Relaxed point defects in NaSiSe2 (P-1)

Each is one defect in a periodic cell, named by the atoms that it adds and removes. Nearby atoms may have rearranged, and its site needn't be the most stable one. Unless it was free, the lattice is the bulk crystal's, which may come from another functional.

Se in place of one Si atom (Na12Se25Si11, charge +2), loosely relaxed in r2SCAN+rVV10:
48
Lattice="-4.0706 8.5415 -0.0037 -2.2789 -2.7297 -10.2696 -10.0712 -8.5343 0.0034" pbc="T T T"
Se -8.524 -5.371 -9.715
Si -8.579 0.796 -9.722
Se -5.438 2.988 -9.65
Se -7.225 -1.077 -9.225
Se -14.073 -1.245 -9.068
Si -12.086 -8.732 -9.046
Na -11.747 0.512 -8.463
Na -4.945 0.515 -8.453
Se -10.497 -2.065 -7.683
Se -3.047 -1.873 -7.693
Se -9.205 1.907 -7.722
Se -12.119 -6.911 -7.626
Si -8.391 -1.53 -7.243
Na -9.826 -4.807 -7.052
Na -6.718 3.632 -7.143
Si -14.987 -1.657 -6.972
Se -7.149 -3.212 -6.176
Si -8.079 0.528 -6.2
Si -10.844 -8.058 -6.008
Se -14.042 -3.448 -5.965
Se -8.788 -7.252 -5.91
Se -5.977 1.17 -5.9
Na -11.642 -1.322 -5.134
Na -4.665 -1.234 -5.095
Se -7.469 4.761 -4.545
Se -10.492 -3.916 -4.349
Si -8.422 -3.165 -4.201
Se -9.347 0.598 -4.217
Se -2.127 0.542 -4.114
Si -5.363 5.293 -4.074
Na -9.478 -6.424 -3.196
Si -8.12 -1.084 -3.167
Na -6.766 2.199 -3.247
Si -5.035 7.364 -3.063
Se -7.154 -4.455 -2.703
Se -12.981 -0.691 -2.674
Se -6.052 -0.583 -2.587
Se -4.32 3.902 -2.53
Na -4.61 -3.068 -1.97
Na -11.801 -3.245 -1.861
Se -9.42 -1.518 -1.246
Se -2.194 -1.617 -1.108
Se -10.881 -5.838 -0.65
Se -8.042 2.949 -0.7
Se -8.033 -3.448 -0.572
Si -4.927 5.067 -0.562
Na -13.972 -0.193 -0.106
Na -7.264 0.202 -0.071

Se in place of one Si atom (Na12Se25Si11, charge +4), relaxed in r2SCAN+rVV10:
48
Lattice="-4.0706 8.5415 -0.0037 -2.2789 -2.7297 -10.2696 -10.0712 -8.5343 0.0034" pbc="T T T"
Na -16.345 -2.86 -10.268
Na -9.465 -2.74 -10.201
Si -8.604 0.714 -9.766
Se -5.51 2.932 -9.764
Si -11.541 -7.875 -9.621
Se -8.511 -5.528 -9.622
Se -7.175 -1.101 -9.216
Se -14.181 -1.156 -9.139
Na -11.772 0.431 -8.457
Na -4.815 0.508 -8.398
Se -9.275 1.809 -7.75
Se -12.175 -6.817 -7.614
Se -10.463 -2.101 -7.61
Na -6.9 3.474 -7.428
Si -8.367 -1.531 -7.256
Na -9.833 -4.879 -7.181
Se -3.138 -2.176 -7.109
Si -15 -1.509 -7.033
Se -7.088 -3.223 -6.172
Si -8.084 0.513 -6.2
Si -10.827 -7.937 -6.056
Se -13.868 -3.296 -6.132
Se -8.768 -7.193 -5.858
Se -6.052 1.33 -5.878
Na -11.733 -1.266 -5.141
Se -7.328 5.127 -5.015
Na -4.559 -0.777 -4.892
Se -10.553 -3.996 -4.423
Si -5.119 5.457 -4.257
Se -9.443 0.486 -4.205
Se -8.449 -3.205 -4.126
Se -2.052 0.646 -4.108
Na -6.721 2.069 -3.194
Na -9.564 -6.51 -3.053
Si -4.958 7.45 -3.078
Si -8.25 -0.955 -2.914
Se -4.463 3.884 -2.728
Se -12.92 -0.714 -2.572
Se -6.131 -0.725 -2.565
Se -7.248 -4.606 -2.533
Na -11.86 -3.437 -1.855
Na -4.695 -3.174 -1.754
Se -9.462 -1.766 -1.155
Se -2.242 -1.649 -1.242
Se -8.036 2.758 -0.745
Si -4.999 5.028 -0.666
Se -10.997 -5.948 -0.466
Si -7.955 -3.506 -0.503

Se in place of one Si atom (Na12Se25Si11, charge -2), loosely relaxed in r2SCAN+rVV10:
48
Lattice="-4.0706 8.5415 -0.0037 -2.2789 -2.7297 -10.2696 -10.0712 -8.5343 0.0034" pbc="T T T"
Na -9.644 -2.802 -10.269
Na -6.339 5.798 -10.208
Si -8.587 0.82 -9.793
Se -5.499 3.002 -9.566
Si -11.359 -7.872 -9.465
Se -7.224 -1.03 -9.35
Se -8.475 -5.33 -9.228
Se -14.152 -1.218 -8.932
Na -4.685 0.366 -8.513
Na -11.77 0.573 -8.404
Se -9.156 1.958 -7.796
Se -3.372 -2.141 -7.58
Se -10.539 -1.946 -7.642
Se -12.207 -6.805 -7.55
Si -8.392 -1.46 -7.353
Si -15.415 -1.646 -7.037
Na -6.765 3.661 -6.975
Na -9.897 -4.762 -6.858
Se -7.225 -3.104 -6.304
Si -8.004 0.558 -6.312
Si -11.06 -8.118 -6.003
Se -14.198 -3.328 -5.983
Se -5.872 1.119 -5.991
Se -8.982 -7.426 -5.815
Na -4.849 -1.478 -5.073
Na -11.592 -1.302 -4.964
Se -9.232 0.579 -4.384
Se -7.487 4.634 -4.253
Se -10.465 -3.882 -4.227
Si -8.295 -3.249 -4.15
Se -2.311 0.505 -4.08
Si -5.4 5.31 -4.024
Se -6.87 -4.82 -3.497
Na -6.744 2.049 -3.21
Na -9.258 -6.327 -3.113
Si -8.244 -1.131 -3.042
Si -5.149 7.389 -3.012
Se -13.123 -0.656 -2.537
Se -6.086 -0.662 -2.549
Se -4.186 4.009 -2.519
Na -5.022 -3.242 -1.768
Na -11.478 -3.042 -1.626
Se -9.717 -0.813 -1.398
Se -2.286 -1.642 -1.067
Se -8.058 2.868 -0.67
Se -10.709 -5.711 -0.59
Si -4.925 5.103 -0.565
Se -7.743 -3.744 -0.344

Se in place of one Si atom (Na12Se25Si11, charge -4), loosely relaxed in r2SCAN+rVV10:
48
Lattice="-4.0706 8.5415 -0.0037 -2.2789 -2.7297 -10.2696 -10.0712 -8.5343 0.0034" pbc="T T T"
Na -9 -2.702 -10.139
Si -11.491 -7.729 -9.671
Si -8.402 0.732 -9.703
Se -5.487 3.175 -9.644
Se -8.438 -5.504 -9.488
Se -6.883 -0.832 -9.394
Se -14.209 -1.057 -9.11
Na -4.635 0.585 -8.507
Na -11.678 0.428 -8.446
Se -12.153 -6.627 -7.674
Se -3.413 -2.024 -7.704
Se -10.294 -2.064 -7.646
Se -9.097 1.736 -7.631
Si -11.395 -10.031 -7.163
Na -6.825 3.698 -7.062
Na -9.705 -4.84 -6.895
Se -6.78 -3.392 -6.852
Si -8.383 -1.925 -6.442
Si -11.061 -7.974 -6.114
Se -14.252 -3.211 -6.126
Si -7.924 0.408 -6.099
Se -8.902 -7.51 -5.893
Se -5.82 1.161 -5.932
Na -4.962 -1.619 -5.287
Na -11.806 -1.777 -5.183
Se -11.578 -4.666 -4.703
Se -9.084 -2.618 -4.3
Se -7.461 4.644 -4.335
Se -2.291 0.482 -4.166
Se -9.064 0.925 -4.054
Si -5.365 5.336 -4.093
Na -9.56 -6.105 -3.333
Na -6.474 2.132 -3.16
Si -5.118 7.402 -3.101
Si -8.17 -1.002 -3.032
Se -13.08 -0.601 -2.653
Se -5.985 -0.728 -2.641
Se -4.253 4.041 -2.498
Se -7.137 -4.828 -2.248
Na -11.637 -3.267 -2.139
Na -4.744 -3.283 -1.762
Se -2.272 -1.543 -1.138
Se -9.203 -1.61 -1.028
Se -10.899 -5.676 -0.682
Si -7.77 -3.567 -0.553
Se -7.875 2.789 -0.646
Si -4.974 5.17 -0.527
Na -10.081 -8.426 -0.047

Se in place of one Si atom (Na12Se25Si11, charge +1, atomic moments summing to 0.6 μB), relaxed in r2SCAN+rVV10:
48
Lattice="-4.0706 8.5415 -0.0037 -2.2789 -2.7297 -10.2696 -10.0712 -8.5343 0.0034" pbc="T T T"
Si -8.603 0.817 -9.731
Se -5.472 3.017 -9.647
Se -8.501 -5.26 -9.549
Se -7.235 -1.038 -9.266
Se -14.105 -1.234 -9.072
Si -12.113 -8.715 -9.028
Na -4.965 0.534 -8.471
Na -11.793 0.579 -8.485
Se -10.524 -2.015 -7.714
Se -3.059 -1.877 -7.667
Se -9.215 1.919 -7.719
Se -12.16 -6.917 -7.585
Si -8.403 -1.52 -7.286
Na -6.761 3.636 -7.121
Na -9.839 -4.763 -7.009
Si -14.993 -1.657 -6.969
Se -7.15 -3.188 -6.29
Si -8.083 0.516 -6.214
Si -10.862 -8.064 -5.996
Se -14.028 -3.444 -5.968
Se -8.813 -7.266 -5.894
Se -5.977 1.168 -5.925
Na -11.6 -1.313 -5.12
Na -4.709 -1.278 -5.101
Se -7.46 4.748 -4.51
Se -10.435 -3.879 -4.326
Si -8.284 -3.282 -4.209
Se -9.3 0.518 -4.215
Se -2.145 0.525 -4.107
Si -5.355 5.291 -4.075
Na -6.792 2.178 -3.253
Na -9.402 -6.367 -3.16
Si -8.049 -1.184 -3.171
Se -6.985 -4.72 -3.06
Si -5.04 7.362 -3.063
Se -12.994 -0.682 -2.651
Se -5.998 -0.573 -2.593
Se -4.299 3.913 -2.527
Na -4.791 -3.116 -1.923
Na -11.717 -3.217 -1.819
Se -9.361 -1.474 -1.218
Se -2.238 -1.641 -1.14
Se -8.058 2.945 -0.701
Se -10.943 -5.861 -0.619
Si -4.948 5.077 -0.573
Se -8.019 -3.325 -0.451
Na -14.062 -0.175 -0.102
Na -7.223 0.189 -0.086

Se in place of one Si atom (Na12Se25Si11, charge -1, atomic moments summing to 0.6 μB), relaxed in r2SCAN+rVV10:
48
Lattice="-4.0706 8.5415 -0.0037 -2.2789 -2.7297 -10.2696 -10.0712 -8.5343 0.0034" pbc="T T T"
Na -6.328 5.796 -10.221
Si -8.568 0.798 -9.762
Se -5.489 3.005 -9.575
Si -11.413 -7.864 -9.5
Se -8.472 -5.428 -9.308
Se -7.209 -1.061 -9.296
Se -14.134 -1.154 -9
Na -4.701 0.382 -8.502
Na -11.72 0.488 -8.357
Se -9.158 1.913 -7.757
Se -12.193 -6.78 -7.574
Se -3.344 -2.11 -7.603
Se -10.496 -2.034 -7.643
Si -8.368 -1.51 -7.297
Si -15.388 -1.614 -7.075
Na -6.76 3.672 -7.006
Na -9.88 -4.807 -6.88
Si -8.01 0.526 -6.258
Se -7.188 -3.156 -6.217
Si -11.03 -8.096 -6.027
Se -14.184 -3.302 -6.011
Se -5.89 1.129 -5.966
Se -8.945 -7.409 -5.831
Na -4.794 -1.432 -5.078
Na -11.646 -1.338 -5.011
Se -10.478 -3.891 -4.25
Se -9.274 0.577 -4.336
Se -7.492 4.64 -4.293
Si -8.328 -3.246 -4.106
Se -2.279 0.522 -4.098
Si -5.403 5.317 -4.05
Se -6.949 -4.794 -3.219
Na -6.715 2.084 -3.208
Na -9.376 -6.361 -3.149
Si -8.242 -1.127 -3.045
Si -5.138 7.388 -3.026
Se -13.111 -0.651 -2.554
Se -6.095 -0.655 -2.555
Se -4.206 4.002 -2.534
Na -4.889 -3.172 -1.792
Na -11.603 -3.067 -1.702
Se -9.685 -0.935 -1.325
Se -2.273 -1.643 -1.073
Se -8.046 2.877 -0.658
Se -10.761 -5.69 -0.612
Si -4.919 5.093 -0.56
Se -7.888 -3.546 -0.387
Na -7.308 0.014 -0.028

Se in place of one Si atom (Na12Se25Si11, charge -3, atomic moments summing to 0.6 μB), loosely relaxed in r2SCAN+rVV10:
48
Lattice="-4.0706 8.5415 -0.0037 -2.2789 -2.7297 -10.2696 -10.0712 -8.5343 0.0034" pbc="T T T"
Na -12.393 -11.158 -10.257
Na -9.139 -2.693 -10.209
Si -8.463 0.773 -9.721
Si -11.52 -7.741 -9.627
Se -5.538 3.165 -9.591
Se -8.512 -5.47 -9.495
Se -7.013 -0.857 -9.326
Se -14.208 -1.055 -9.086
Na -11.711 0.463 -8.465
Na -4.698 0.52 -8.459
Se -12.209 -6.67 -7.605
Se -10.31 -2.068 -7.647
Se -3.359 -2.055 -7.627
Se -9.139 1.735 -7.64
Se -6.623 -3.449 -7.256
Si -11.343 -10.054 -7.134
Na -6.886 3.671 -7.018
Na -9.802 -4.823 -6.945
Si -8.198 -1.933 -6.837
Si -7.924 0.328 -6.217
Si -11.037 -8.002 -6.092
Se -14.207 -3.186 -6.046
Se -8.915 -7.4 -5.888
Se -5.861 1.131 -5.911
Na -5.067 -1.7 -5.315
Na -11.63 -1.422 -5.105
Se -8.432 -2.909 -4.576
Se -11.099 -4.13 -4.407
Se -7.485 4.651 -4.315
Se -9.201 0.597 -4.198
Se -2.261 0.597 -4.144
Si -5.411 5.401 -4.077
Na -9.555 -6.159 -3.196
Na -6.632 2.089 -3.193
Si -8.126 -1.195 -3.141
Si -1.068 -1.067 -3.057
Se -5.993 -0.751 -2.661
Se -13.111 -0.533 -2.592
Se -4.293 4.09 -2.51
Se -7.124 -4.987 -2.112
Na -4.784 -3.264 -1.765
Na -11.763 -3.13 -1.835
Se -9.23 -1.729 -1.172
Se -2.31 -1.512 -1.123
Se -7.917 2.811 -0.659
Se -10.962 -5.681 -0.59
Si -7.812 -3.608 -0.537
Si -5.004 5.204 -0.524

One interstitial Na atom (Na25Se48Si24, charge +1), relaxed in r2SCAN+rVV10:
97
Lattice="-11.1415 8.5451 -0.0038 7.7923 5.8046 -10.273 -9.3498 -2.7261 -10.2698" pbc="T T T"
Na -1.572 3.089 -20.537
Na -3.958 6.249 -18.743
Se -8.484 7.615 -17.965
Se -2.635 3.737 -17.923
Si -7.632 4.219 -17.474
Si -0.533 4.243 -17.46
Na -13.156 9.507 -17.341
Na -6.093 9.478 -17.332
Se -6.412 2.551 -16.372
Si -7.324 6.277 -16.428
Se -10.469 11.095 -16.376
Se -5.228 6.941 -16.201
Se -12.274 6.986 -16.199
Na -11.005 4.477 -15.379
Na -3.941 4.453 -15.394
Se -2.699 1.91 -14.626
Se -6.772 10.455 -14.626
Si -7.682 2.605 -14.379
Si -0.608 2.59 -14.397
Se -8.58 6.342 -14.434
Se -1.496 6.354 -14.44
Si -4.681 11.139 -14.388
Na -12.948 7.938 -13.479
Na -5.883 7.94 -13.487
Si -0.295 4.659 -13.38
Si -7.364 4.661 -13.344
Se -12.337 5.167 -12.875
Se -5.264 5.17 -12.857
Se 1.797 5.155 -12.889
Se -10.571 9.804 -12.861
Se -6.512 1.27 -12.833
Se -3.511 9.81 -12.843
Na -11.027 2.635 -12.073
Na -3.976 2.598 -12.127
Na -8.015 11.176 -12.093
Se -1.526 4.118 -11.41
Se -15.653 4.18 -11.383
Se -8.576 4.174 -11.379
Se -5.586 12.717 -11.392
Se -10.19 0.082 -10.938
Se -14.291 8.592 -10.948
Se -7.227 8.601 -10.945
Se -0.16 8.58 -10.946
Si -14.262 2.35 -10.823
Si -0.094 2.313 -10.843
Si -7.174 2.363 -10.836
Si -4.181 10.899 -10.842
Na -13.413 5.803 -10.264
Na 0.729 5.808 -10.299
Na -6.418 5.854 -10.273
Si -8.491 0.751 -9.69
Si -12.57 9.254 -9.732
Si -5.527 9.301 -9.723
Si 1.543 9.269 -9.71
Se -12.554 3.025 -9.59
Se -5.459 3.046 -9.567
Se 1.594 3.029 -9.607
Se -2.483 11.575 -9.597
Se -11.181 7.444 -9.156
Se 2.927 7.429 -9.154
Se -7.113 -1.084 -9.149
Se -4.123 7.456 -9.135
Na -2.924 4.571 -8.777
Na -4.672 0.43 -8.454
Na -8.747 8.992 -8.467
Na -1.681 9.009 -8.47
Se -9.183 1.83 -7.691
Se -2.1 1.809 -7.716
Se -0.404 6.423 -7.676
Se -14.488 6.467 -7.657
Se -6.19 10.367 -7.702
Se -7.443 6.463 -7.643
Si -12.39 6.976 -7.19
Si -5.354 7.002 -7.174
Na -6.839 3.686 -7.036
Na 0.406 3.669 -7.017
Si -8.007 0.497 -6.156
Se -11.191 5.289 -6.096
Se -4.115 5.334 -6.076
Si -12.067 9.03 -6.14
Si -5.021 9.051 -6.142
Se -5.913 1.176 -5.919
Se -9.974 9.697 -5.915
Na -15.804 7.182 -5.144
Na -8.749 7.174 -5.105
Se -0.422 4.651 -4.351
Se -7.499 4.64 -4.339
Se -2.215 0.547 -4.173
Se -6.295 9.084 -4.16
Si -5.418 5.32 -4.075
Na -6.602 2.127 -3.201
Na 0.46 2.125 -3.203
Si -12.162 7.39 -3.077
Si -5.089 7.392 -3.07
Se -4.235 3.985 -2.563
Se -10.064 7.902 -2.601
Na -8.746 5.369 -1.793

One Na vacancy (Na23Se48Si24, charge -1), relaxed in r2SCAN+rVV10:
95
Lattice="-11.1415 8.5451 -0.0038 7.7923 5.8046 -10.273 -9.3498 -2.7261 -10.2698" pbc="T T T"
Na -3.944 6.242 -18.752
Se -8.462 7.633 -17.968
Se -2.643 3.738 -17.932
Si -7.613 4.237 -17.47
Si -0.533 4.233 -17.444
Na -13.138 9.521 -17.314
Na -6.046 9.498 -17.331
Se -6.402 2.556 -16.37
Si -7.295 6.29 -16.434
Se -10.513 11.053 -16.388
Se -5.196 6.948 -16.209
Se -12.276 6.976 -16.186
Na -3.921 4.445 -15.399
Se -6.765 10.445 -14.671
Se -2.727 1.92 -14.603
Si -7.679 2.598 -14.385
Si -0.621 2.604 -14.4
Se -8.574 6.339 -14.45
Se -1.523 6.334 -14.447
Si -4.701 11.135 -14.404
Na -12.981 7.964 -13.466
Na -5.885 7.964 -13.51
Si -0.293 4.657 -13.353
Si -7.371 4.653 -13.347
Se -12.336 5.178 -12.874
Se -5.271 5.171 -12.882
Se 1.785 5.195 -12.915
Se -10.601 9.805 -12.856
Se -6.516 1.266 -12.843
Se -3.502 9.819 -12.836
Na -8.039 11.231 -12.212
Na -11.019 2.625 -12.086
Na -3.952 2.63 -12.059
Se -15.645 4.182 -11.383
Se -8.58 4.169 -11.386
Se -1.522 4.154 -11.385
Se -5.582 12.717 -11.4
Se -10.211 0.052 -10.958
Se -7.221 8.61 -10.961
Se -14.305 8.595 -10.919
Se -0.159 8.607 -10.936
Si -14.255 2.349 -10.837
Si -7.184 2.338 -10.821
Si -0.118 2.343 -10.838
Si -4.187 10.897 -10.844
Na -6.351 5.812 -10.273
Na 0.718 5.801 -10.309
Na -13.418 5.824 -10.237
Si -8.514 0.728 -9.7
Si -12.581 9.282 -9.707
Si -5.517 9.288 -9.724
Si 1.556 9.277 -9.708
Se -12.541 3.018 -9.61
Se -5.479 3.016 -9.583
Se 1.606 3.03 -9.627
Se -2.489 11.573 -9.586
Se 2.945 7.443 -9.162
Se -11.177 7.471 -9.16
Se -4.12 7.457 -9.159
Se -7.118 -1.091 -9.145
Na -8.749 8.996 -8.484
Na -1.681 8.999 -8.46
Na -4.66 0.393 -8.336
Se -9.197 1.806 -7.709
Se -2.099 1.82 -7.689
Se -0.364 6.448 -7.671
Se -7.429 6.454 -7.662
Se -6.183 10.361 -7.701
Se -14.485 6.43 -7.63
Si -12.407 6.969 -7.192
Si -5.329 6.972 -7.198
Na 0.281 3.661 -7.079
Na -6.814 3.662 -7.036
Si -5.02 9.027 -6.16
Si -7.999 0.491 -6.141
Se -11.176 5.293 -6.097
Se -4.126 5.287 -6.095
Si -12.078 9.022 -6.145
Se -5.935 1.18 -5.875
Se -9.973 9.707 -5.94
Na -8.775 7.184 -5.146
Na -1.676 7.175 -5.138
Se -0.423 4.649 -4.359
Se -7.504 4.677 -4.337
Se -2.185 0.574 -4.156
Se -6.297 9.07 -4.175
Si -5.405 5.335 -4.111
Na -6.653 2.127 -3.215
Na 0.442 2.107 -3.226
Si -12.167 7.393 -3.1
Si -5.086 7.389 -3.075
Se -4.238 3.992 -2.577
Se -10.056 7.888 -2.613
Na -8.757 5.383 -1.794
Na 0 0 0.001
